Relaxed structures from a DFT study of As on Ru's site at the coherent twin boundary on (10-12) in Ru (P63/mmc)

They can include metastable forms and reference structures, such as a clean host or a free molecule. Learned potentials proposed many of the starting structures, and made any amorphous part.

A guest at one site (AsRu263), relaxed in r2SCAN:
264
Lattice="8.1128 -6.3332 0 8.1128 6.3332 0 0 0 34.8499" pbc="T T T"
Ru 8.113 5.919 0.445
Ru 2.708 -0.405 0.46
Ru 5.409 -0.397 0.462
Ru 8.113 -0.396 0.461
Ru 10.817 -0.397 0.462
Ru 13.518 -0.405 0.46
Ru 5.378 -4.159 0.988
Ru 10.848 -4.159 0.988
As 8.113 -4.143 0.977
Ru 5.387 2.187 0.977
Ru 8.113 2.182 0.98
Ru 10.838 2.187 0.977
Ru 4.056 -2.137 2.022
Ru 6.753 -2.123 2.035
Ru 9.472 -2.123 2.035
Ru 12.17 -2.137 2.022
Ru 6.761 4.186 2.016
Ru 9.464 4.186 2.016
Ru 1.377 0.44 2.573
Ru 14.848 0.44 2.573
Ru 4.057 0.454 2.561
Ru 6.765 0.463 2.56
Ru 9.461 0.463 2.56
Ru 12.168 0.454 2.561
Ru 5.408 -3.86 3.625
Ru 10.818 -3.86 3.625
Ru 8.113 -3.847 3.642
Ru 5.408 2.477 3.62
Ru 8.113 2.467 3.613
Ru 10.817 2.477 3.62
Ru 2.692 -1.26 4.102
Ru 5.405 -1.271 4.119
Ru 8.113 -1.278 4.1
Ru 10.821 -1.271 4.119
Ru 13.534 -1.26 4.102
Ru 8.113 5.063 4.109
Ru 1.353 0.721 5.198
Ru 4.056 0.721 5.196
Ru 6.759 0.72 5.191
Ru 9.466 0.72 5.191
Ru 12.17 0.721 5.196
Ru 14.873 0.721 5.198
Ru 4.058 -3.031 5.722
Ru 6.76 -3.029 5.732
Ru 9.465 -3.029 5.732
Ru 12.168 -3.031 5.722
Ru 6.762 3.3 5.724
Ru 9.464 3.3 5.724
Ru 2.704 -1.039 6.691
Ru 5.41 -1.038 6.688
Ru 8.113 -1.031 6.692
Ru 10.816 -1.038 6.688
Ru 13.521 -1.039 6.691
Ru 8.113 5.298 6.691
Ru 8.113 -4.637 7.334
Ru 2.704 1.694 7.336
Ru 5.409 1.702 7.335
Ru 8.113 1.685 7.321
Ru 10.817 1.702 7.335
Ru 13.521 1.694 7.336
Ru 4.056 -2.747 8.642
Ru 6.76 -2.745 8.649
Ru 9.465 -2.745 8.649
Ru 12.169 -2.747 8.642
Ru 1.35 -0.158 8.64
Ru 4.061 -0.158 8.639
Ru 6.754 -0.156 8.642
Ru 9.472 -0.156 8.642
Ru 12.165 -0.158 8.639
Ru 14.876 -0.158 8.64
Ru 6.761 3.587 8.647
Ru 9.465 3.587 8.647
Ru 8.113 -4.639 9.954
Ru 2.704 1.692 9.953
Ru 5.408 1.696 9.95
Ru 8.113 1.688 9.954
Ru 10.817 1.696 9.95
Ru 13.522 1.692 9.953
Ru 2.705 -1.035 10.589
Ru 5.408 -1.034 10.593
Ru 8.113 -1.03 10.589
Ru 10.817 -1.034 10.593
Ru 13.521 -1.035 10.589
Ru 8.113 5.3 10.592
Ru 4.057 -3.032 11.561
Ru 6.761 -3.031 11.56
Ru 9.465 -3.031 11.56
Ru 12.169 -3.032 11.561
Ru 6.761 3.302 11.559
Ru 9.464 3.302 11.559
Ru 1.352 0.72 12.092
Ru 4.056 0.72 12.092
Ru 6.76 0.721 12.093
Ru 9.465 0.721 12.093
Ru 12.169 0.72 12.092
Ru 14.873 0.72 12.092
Ru 2.704 -1.27 13.169
Ru 5.409 -1.27 13.17
Ru 8.113 -1.27 13.17
Ru 10.817 -1.27 13.17
Ru 13.521 -1.27 13.169
Ru 8.113 5.063 13.17
Ru 5.408 -3.859 13.665
Ru 8.113 -3.859 13.664
Ru 10.817 -3.859 13.665
Ru 5.408 2.474 13.665
Ru 8.113 2.475 13.664
Ru 10.817 2.474 13.665
Ru 1.352 0.456 14.722
Ru 4.056 0.455 14.722
Ru 6.761 0.456 14.722
Ru 9.465 0.456 14.722
Ru 12.169 0.455 14.722
Ru 14.874 0.456 14.722
Ru 4.056 -2.138 15.262
Ru 6.761 -2.137 15.263
Ru 9.465 -2.137 15.263
Ru 12.169 -2.138 15.262
Ru 6.761 4.196 15.262
Ru 9.465 4.196 15.262
Ru 5.408 -4.145 16.299
Ru 8.113 -4.146 16.3
Ru 10.817 -4.145 16.299
Ru 5.409 2.188 16.3
Ru 8.113 2.188 16.3
Ru 10.817 2.188 16.3
Ru 2.704 -0.397 16.819
Ru 5.409 -0.396 16.819
Ru 8.113 -0.397 16.819
Ru 10.817 -0.396 16.819
Ru 13.521 -0.397 16.819
Ru 8.113 5.937 16.818
Ru 4.056 -2.417 17.885
Ru 6.761 -2.417 17.885
Ru 9.465 -2.417 17.885
Ru 12.169 -2.417 17.885
Ru 6.761 3.917 17.885
Ru 9.465 3.917 17.885
Ru 6.761 -5.001 18.404
Ru 9.465 -5.001 18.404
Ru 4.056 1.333 18.404
Ru 6.761 1.332 18.404
Ru 9.465 1.332 18.404
Ru 12.169 1.333 18.404
Ru 2.704 -0.675 19.441
Ru 5.409 -0.676 19.441
Ru 8.113 -0.676 19.441
Ru 10.817 -0.676 19.441
Ru 13.521 -0.675 19.441
Ru 8.113 5.657 19.442
Ru 5.408 -3.269 19.982
Ru 8.113 -3.269 19.982
Ru 10.817 -3.269 19.982
Ru 5.409 3.064 19.982
Ru 8.113 3.064 19.982
Ru 10.817 3.064 19.982
Ru 1.352 1.046 21.039
Ru 4.057 1.046 21.039
Ru 6.76 1.046 21.039
Ru 9.465 1.046 21.039
Ru 12.169 1.046 21.039
Ru 14.874 1.046 21.039
Ru 4.056 -1.543 21.534
Ru 6.76 -1.544 21.533
Ru 9.465 -1.544 21.533
Ru 12.169 -1.543 21.534
Ru 6.761 4.79 21.534
Ru 9.465 4.79 21.534
Ru 5.409 -3.533 22.613
Ru 8.113 -3.533 22.612
Ru 10.817 -3.533 22.613
Ru 5.408 2.8 22.612
Ru 8.113 2.8 22.613
Ru 10.817 2.8 22.612
Ru 8.113 -6.115 23.144
Ru 2.704 0.219 23.143
Ru 5.409 0.219 23.143
Ru 8.113 0.218 23.141
Ru 10.817 0.219 23.143
Ru 13.521 0.219 23.143
Ru 4.057 -1.779 24.113
Ru 6.76 -1.779 24.111
Ru 9.466 -1.779 24.111
Ru 12.169 -1.779 24.113
Ru 6.76 4.554 24.112
Ru 9.466 4.554 24.112
Ru 6.76 -4.51 24.754
Ru 9.465 -4.51 24.754
Ru 4.056 1.823 24.754
Ru 6.761 1.823 24.753
Ru 9.465 1.823 24.753
Ru 12.169 1.823 24.754
Ru 5.409 -2.658 26.061
Ru 8.113 -2.656 26.061
Ru 10.817 -2.658 26.061
Ru 2.704 -0.067 26.067
Ru 5.409 -0.069 26.061
Ru 8.113 -0.063 26.069
Ru 10.817 -0.069 26.061
Ru 13.522 -0.067 26.067
Ru 5.41 3.676 26.062
Ru 8.113 3.676 26.061
Ru 10.816 3.676 26.062
Ru 8.113 6.265 26.06
Ru 6.761 -4.509 27.373
Ru 9.464 -4.509 27.373
Ru 4.058 1.824 27.373
Ru 6.761 1.822 27.368
Ru 9.465 1.822 27.368
Ru 12.168 1.824 27.373
Ru 4.056 -1.783 28.012
Ru 6.76 -1.785 28.013
Ru 9.465 -1.785 28.013
Ru 12.169 -1.783 28.012
Ru 6.762 4.548 28.013
Ru 9.464 4.548 28.013
Ru 8.113 -6.113 28.988
Ru 2.705 0.214 28.978
Ru 5.409 0.215 28.982
Ru 8.113 0.216 28.978
Ru 10.816 0.215 28.982
Ru 13.521 0.214 28.978
Ru 5.408 -3.535 29.512
Ru 8.113 -3.537 29.513
Ru 10.818 -3.535 29.512
Ru 5.41 2.795 29.513
Ru 8.113 2.805 29.522
Ru 10.815 2.795 29.513
Ru 4.058 -1.547 30.59
Ru 6.762 -1.546 30.59
Ru 9.464 -1.546 30.59
Ru 12.168 -1.547 30.59
Ru 6.761 4.787 30.593
Ru 9.465 4.787 30.593
Ru 1.354 1.041 31.08
Ru 4.059 1.043 31.086
Ru 6.758 1.041 31.084
Ru 9.468 1.041 31.084
Ru 12.167 1.043 31.086
Ru 14.872 1.041 31.08
Ru 5.406 -3.276 32.139
Ru 8.113 -3.274 32.138
Ru 10.82 -3.276 32.139
Ru 8.113 3.059 32.143
Ru 5.409 3.066 32.151
Ru 10.816 3.066 32.151
Ru 2.709 -0.684 32.679
Ru 5.418 -0.691 32.695
Ru 8.113 -0.678 32.685
Ru 10.808 -0.691 32.695
Ru 13.517 -0.684 32.679
Ru 8.113 5.663 32.693
Ru 6.755 -5.018 33.704
Ru 9.471 -5.018 33.704
Ru 4.06 1.326 33.717
Ru 6.761 1.33 33.726
Ru 9.465 1.33 33.726
Ru 12.166 1.326 33.717
Ru 4.059 -2.421 34.244
Ru 6.756 -2.394 34.22
Ru 9.47 -2.394 34.22
Ru 12.167 -2.421 34.244
Ru 6.763 3.91 34.24
Ru 9.463 3.91 34.24

A guest at one site (AsRu263), relaxed in r2SCAN:
264
Lattice="8.1128 -6.3332 0 8.1128 6.3332 0 0 0 34.8499" pbc="T T T"
Ru 2.726 -0.398 0.462
Ru 5.375 -0.389 0.452
As 8.113 -0.396 0.467
Ru 10.851 -0.389 0.452
Ru 13.499 -0.398 0.462
Ru 8.113 5.938 0.46
Ru 8.113 -4.153 0.979
Ru 5.408 -4.147 0.979
Ru 10.818 -4.147 0.979
Ru 5.406 2.192 0.982
Ru 8.113 2.205 0.992
Ru 10.82 2.192 0.982
Ru 6.756 -2.162 2.039
Ru 9.47 -2.162 2.039
Ru 4.059 -2.136 2.017
Ru 12.167 -2.136 2.017
Ru 6.761 4.202 2.023
Ru 9.465 4.202 2.023
Ru 1.351 0.457 2.557
Ru 4.053 0.461 2.566
Ru 6.753 0.474 2.581
Ru 9.472 0.474 2.581
Ru 12.173 0.461 2.566
Ru 14.874 0.457 2.557
Ru 8.113 -3.859 3.619
Ru 5.42 -3.845 3.607
Ru 10.806 -3.845 3.607
Ru 5.404 2.48 3.621
Ru 8.113 2.464 3.607
Ru 10.822 2.48 3.621
Ru 2.703 -1.272 4.106
Ru 5.407 -1.265 4.114
Ru 8.113 -1.267 4.114
Ru 10.819 -1.265 4.114
Ru 13.523 -1.272 4.106
Ru 8.113 5.066 4.111
Ru 1.355 0.721 5.195
Ru 4.055 0.721 5.193
Ru 6.758 0.724 5.199
Ru 9.468 0.724 5.199
Ru 12.171 0.721 5.193
Ru 14.87 0.721 5.195
Ru 4.058 -3.029 5.724
Ru 6.761 -3.028 5.727
Ru 9.464 -3.028 5.727
Ru 12.168 -3.029 5.724
Ru 6.759 3.304 5.721
Ru 9.467 3.304 5.721
Ru 2.704 -1.03 6.691
Ru 5.407 -1.035 6.693
Ru 8.113 -1.025 6.688
Ru 10.819 -1.035 6.693
Ru 13.521 -1.03 6.691
Ru 8.113 5.295 6.685
Ru 8.113 -4.634 7.333
Ru 2.704 1.696 7.332
Ru 5.406 1.7 7.334
Ru 8.113 1.691 7.324
Ru 10.819 1.7 7.334
Ru 13.522 1.696 7.332
Ru 4.058 -2.746 8.647
Ru 6.759 -2.746 8.64
Ru 9.467 -2.746 8.64
Ru 12.167 -2.746 8.647
Ru 1.351 -0.157 8.642
Ru 4.057 -0.157 8.642
Ru 6.76 -0.156 8.642
Ru 9.465 -0.156 8.642
Ru 12.169 -0.157 8.642
Ru 14.874 -0.157 8.642
Ru 6.76 3.59 8.647
Ru 9.466 3.59 8.647
Ru 8.113 -4.638 9.947
Ru 5.408 1.696 9.95
Ru 8.113 1.695 9.947
Ru 10.818 1.696 9.95
Ru 2.704 1.694 9.952
Ru 13.522 1.694 9.952
Ru 2.704 -1.035 10.591
Ru 5.409 -1.035 10.592
Ru 8.113 -1.036 10.591
Ru 10.817 -1.035 10.592
Ru 13.522 -1.035 10.591
Ru 8.113 5.297 10.591
Ru 4.056 -3.033 11.56
Ru 6.761 -3.034 11.561
Ru 9.465 -3.034 11.561
Ru 12.169 -3.033 11.56
Ru 6.761 3.3 11.56
Ru 9.464 3.3 11.56
Ru 1.352 0.719 12.092
Ru 4.057 0.719 12.092
Ru 6.761 0.718 12.092
Ru 9.464 0.718 12.092
Ru 12.169 0.719 12.092
Ru 14.874 0.719 12.092
Ru 2.704 -1.271 13.17
Ru 5.409 -1.271 13.17
Ru 8.113 -1.271 13.171
Ru 10.817 -1.271 13.17
Ru 13.522 -1.271 13.17
Ru 8.113 5.062 13.169
Ru 5.408 -3.86 13.664
Ru 8.113 -3.86 13.664
Ru 10.817 -3.86 13.664
Ru 5.408 2.473 13.664
Ru 8.113 2.473 13.665
Ru 10.817 2.473 13.664
Ru 1.352 0.454 14.722
Ru 4.056 0.454 14.722
Ru 6.761 0.454 14.722
Ru 9.465 0.454 14.722
Ru 12.169 0.454 14.722
Ru 14.873 0.454 14.722
Ru 4.056 -2.139 15.262
Ru 6.761 -2.139 15.263
Ru 9.465 -2.139 15.263
Ru 12.169 -2.139 15.262
Ru 6.761 4.194 15.263
Ru 9.465 4.194 15.263
Ru 5.409 -4.147 16.3
Ru 8.113 -4.147 16.3
Ru 10.817 -4.147 16.3
Ru 5.409 2.186 16.3
Ru 8.113 2.186 16.299
Ru 10.817 2.186 16.3
Ru 2.704 -0.398 16.819
Ru 5.408 -0.398 16.818
Ru 8.113 -0.398 16.819
Ru 10.817 -0.398 16.818
Ru 13.521 -0.398 16.819
Ru 8.113 5.934 16.819
Ru 4.057 -2.418 17.885
Ru 6.761 -2.419 17.885
Ru 9.465 -2.419 17.885
Ru 12.169 -2.418 17.885
Ru 6.761 3.915 17.885
Ru 9.465 3.915 17.885
Ru 6.761 -5.003 18.405
Ru 9.465 -5.003 18.405
Ru 4.056 1.331 18.404
Ru 6.761 1.331 18.404
Ru 9.465 1.331 18.404
Ru 12.169 1.331 18.404
Ru 2.704 -0.678 19.441
Ru 5.409 -0.678 19.442
Ru 8.113 -0.678 19.441
Ru 10.817 -0.678 19.442
Ru 13.521 -0.678 19.441
Ru 8.113 5.655 19.442
Ru 5.408 -3.271 19.982
Ru 8.113 -3.271 19.982
Ru 10.817 -3.271 19.982
Ru 5.408 3.062 19.982
Ru 8.113 3.062 19.982
Ru 10.817 3.062 19.982
Ru 1.352 1.044 21.04
Ru 4.057 1.044 21.04
Ru 6.761 1.044 21.04
Ru 9.465 1.044 21.04
Ru 12.169 1.044 21.04
Ru 14.874 1.044 21.04
Ru 4.056 -1.545 21.534
Ru 6.761 -1.545 21.534
Ru 9.465 -1.545 21.534
Ru 12.169 -1.545 21.534
Ru 6.76 4.788 21.534
Ru 9.465 4.788 21.534
Ru 5.409 -3.536 22.613
Ru 8.113 -3.535 22.612
Ru 10.817 -3.536 22.613
Ru 5.408 2.798 22.612
Ru 8.113 2.798 22.612
Ru 10.817 2.798 22.612
Ru 8.113 -6.118 23.146
Ru 2.704 0.216 23.143
Ru 5.409 0.216 23.144
Ru 8.113 0.216 23.144
Ru 10.817 0.216 23.144
Ru 13.521 0.216 23.143
Ru 4.057 -1.782 24.113
Ru 6.761 -1.781 24.113
Ru 9.465 -1.781 24.113
Ru 12.168 -1.782 24.113
Ru 6.761 4.551 24.112
Ru 9.465 4.551 24.112
Ru 6.759 -4.511 24.754
Ru 9.466 -4.511 24.754
Ru 4.056 1.823 24.754
Ru 6.76 1.822 24.754
Ru 9.465 1.822 24.754
Ru 12.169 1.823 24.754
Ru 5.41 -2.658 26.063
Ru 8.113 -2.659 26.063
Ru 10.816 -2.658 26.063
Ru 2.704 -0.068 26.065
Ru 5.409 -0.069 26.062
Ru 8.113 -0.069 26.061
Ru 10.817 -0.069 26.062
Ru 13.522 -0.068 26.065
Ru 5.409 3.675 26.063
Ru 8.113 3.676 26.063
Ru 10.817 3.675 26.063
Ru 8.113 6.263 26.054
Ru 6.761 -4.516 27.369
Ru 9.465 -4.516 27.369
Ru 4.056 1.823 27.374
Ru 6.76 1.822 27.372
Ru 9.465 1.822 27.372
Ru 12.17 1.823 27.374
Ru 4.055 -1.784 28.015
Ru 6.762 -1.782 28.012
Ru 9.464 -1.782 28.012
Ru 12.17 -1.784 28.015
Ru 6.761 4.551 28.012
Ru 9.465 4.551 28.012
Ru 8.113 -6.112 28.993
Ru 2.702 0.214 28.978
Ru 5.408 0.217 28.979
Ru 8.113 0.217 28.981
Ru 10.818 0.217 28.979
Ru 13.523 0.214 28.978
Ru 5.41 -3.532 29.518
Ru 8.113 -3.536 29.512
Ru 10.816 -3.532 29.518
Ru 5.408 2.799 29.514
Ru 8.113 2.798 29.513
Ru 10.818 2.799 29.514
Ru 4.058 -1.547 30.594
Ru 6.759 -1.549 30.589
Ru 9.467 -1.549 30.589
Ru 12.168 -1.547 30.594
Ru 6.761 4.787 30.589
Ru 9.465 4.787 30.589
Ru 1.353 1.044 31.088
Ru 4.055 1.04 31.083
Ru 6.761 1.043 31.081
Ru 9.465 1.043 31.081
Ru 12.17 1.04 31.083
Ru 14.873 1.044 31.088
Ru 5.405 -3.272 32.138
Ru 10.821 -3.272 32.138
Ru 8.113 3.061 32.148
Ru 8.113 -3.262 32.154
Ru 5.421 3.05 32.153
Ru 10.805 3.05 32.153
Ru 2.704 -0.682 32.681
Ru 5.406 -0.68 32.681
Ru 8.113 -0.687 32.668
Ru 10.82 -0.68 32.681
Ru 13.522 -0.682 32.681
Ru 8.113 5.658 32.687
Ru 6.765 -5.01 33.724
Ru 9.461 -5.01 33.724
Ru 4.053 1.331 33.724
Ru 6.733 1.348 33.709
Ru 9.492 1.348 33.709
Ru 12.172 1.331 33.724
Ru 4.055 -2.42 34.24
Ru 6.754 -2.434 34.225
Ru 9.472 -2.434 34.225
Ru 12.171 -2.42 34.24
Ru 6.762 3.923 34.246
Ru 9.464 3.923 34.246
